Relaxed structures: Pbam Bi2Al4O9(001) on Fd-3m C(100)

1 cell of Bi2Al4O9(001) on 10 of C(100), with [100] along [01-2]; the film is strained by +3.4% and −1.8% in the plane and −0.2% along its normal. The learned potential PET-MAD placed the film on the substrate, for up to three pairs of terminations. DFT then relaxed up to 6 Å on each side of the interface, with the rest of the substrate held and the rest of the film rigid, and the same atoms of each slab alone.

The strained slab of Pbam Bi2Al4O9(001) alone (32 Al, 16 Bi and 72 O atoms), relaxed in r2SCAN+rVV10:
120
Lattice="2.5165 7.5494 0 -7.5494 2.5165 0 0 0 35.84" pbc="T T F"
O -6.558 3.495 6.609
O -0.833 8.087 6.608
Bi -0.95 1.672 6.801
Bi -2.801 8.699 6.797
O -4.59 2.755 8.033
O 0.283 3.028 7.971
O -2.632 6.879 7.973
O 1.186 7.5 8.035
Al -5.873 4.167 8.152
Al -0.688 7.141 8.152
O -4.809 5.162 9.272
O -0.435 5.707 9.272
Al -0.433 3.914 9.353
Al -3.735 6.597 9.355
Al -3.575 2.464 9.478
O -2.023 3.219 9.549
Al 2.172 7.125 9.48
O -6.78 3.46 9.555
O -4.592 8.105 9.557
O -0.988 8.251 9.554
O 0.569 3.43 10.765
Al -5.8 4.423 10.798
O -2.641 6.382 10.766
Al -0.783 6.893 10.798
O -4.524 2.973 10.888
O 1.107 7.287 10.89
Bi -1.274 1.402 12.242
O -4.919 5.281 12.239
O -0.592 5.678 12.239
Bi -2.896 9.113 12.244
O -6.694 3.562 12.27
Bi -2.794 4.84 12.262
Bi 1.372 4.755 12.262
O -0.981 8.118 12.27
O -4.565 2.921 13.669
O 0.485 3.37 13.667
Al -5.818 4.402 13.73
O -2.669 6.476 13.671
Al -0.783 6.919 13.73
O 1.102 7.362 13.67
Al -3.621 2.399 15.087
O -2.039 3.144 15.087
O -6.819 3.586 15.086
Al -0.459 3.892 15.086
O -4.814 5.218 15.086
O -0.461 5.667 15.087
Al -3.739 6.63 15.088
Al 2.173 7.207 15.086
O -4.56 8.176 15.088
O -1.104 8.173 15.087
Al -5.817 4.402 16.442
Al -0.783 6.92 16.444
O -4.566 2.92 16.505
O 0.484 3.369 16.505
O -2.669 6.476 16.504
O 1.103 7.365 16.502
Bi -1.27 1.427 17.92
O -6.695 3.54 17.919
Bi 1.343 4.747 17.919
Bi -2.817 4.863 17.92
O -4.941 5.266 17.919
O -0.598 5.703 17.919
O -0.97 8.134 17.92
Bi -2.908 9.095 17.921
O -4.565 2.921 19.334
O 0.485 3.37 19.332
O -2.669 6.476 19.336
O 1.102 7.362 19.335
Al -5.818 4.402 19.395
Al -0.783 6.919 19.395
Al -3.621 2.399 20.752
O -2.039 3.144 20.752
O -6.819 3.586 20.751
Al -0.459 3.892 20.752
O -4.814 5.218 20.751
O -0.461 5.667 20.752
Al -3.739 6.63 20.753
Al 2.173 7.207 20.752
O -4.56 8.176 20.753
O -1.104 8.173 20.752
Al -5.817 4.402 22.107
Al -0.783 6.92 22.109
O -4.566 2.92 22.17
O 0.484 3.369 22.171
O -2.669 6.476 22.17
O 1.103 7.365 22.168
Bi -1.27 1.427 23.586
O -6.695 3.54 23.584
Bi 1.343 4.747 23.584
Bi -2.817 4.863 23.585
O -4.941 5.266 23.584
O -0.598 5.703 23.585
O -0.97 8.134 23.585
Bi -2.908 9.095 23.586
O 0.452 3.328 24.947
O -2.673 6.532 24.947
Al -5.828 4.401 25.04
Al -0.791 6.927 25.039
O -4.627 2.874 25.07
O 1.086 7.432 25.068
O -2.038 3.046 26.287
O -4.854 5.354 26.287
O -0.579 5.582 26.287
O -4.49 8.257 26.282
Al -0.497 3.824 26.361
Al -3.728 6.708 26.362
Al -3.633 2.372 26.49
Al 2.183 7.235 26.487
O -6.816 3.647 26.558
O -1.13 8.127 26.558
Al -5.757 4.64 27.688
Al -0.874 6.695 27.686
O 0.511 3.536 27.815
O -2.75 6.331 27.817
O -4.351 3.263 27.861
O 1.076 6.951 27.859
Bi -3.137 4.617 29.06
Bi 1.234 5.139 29.058
O -5.082 5.29 29.238
O -0.724 5.768 29.235
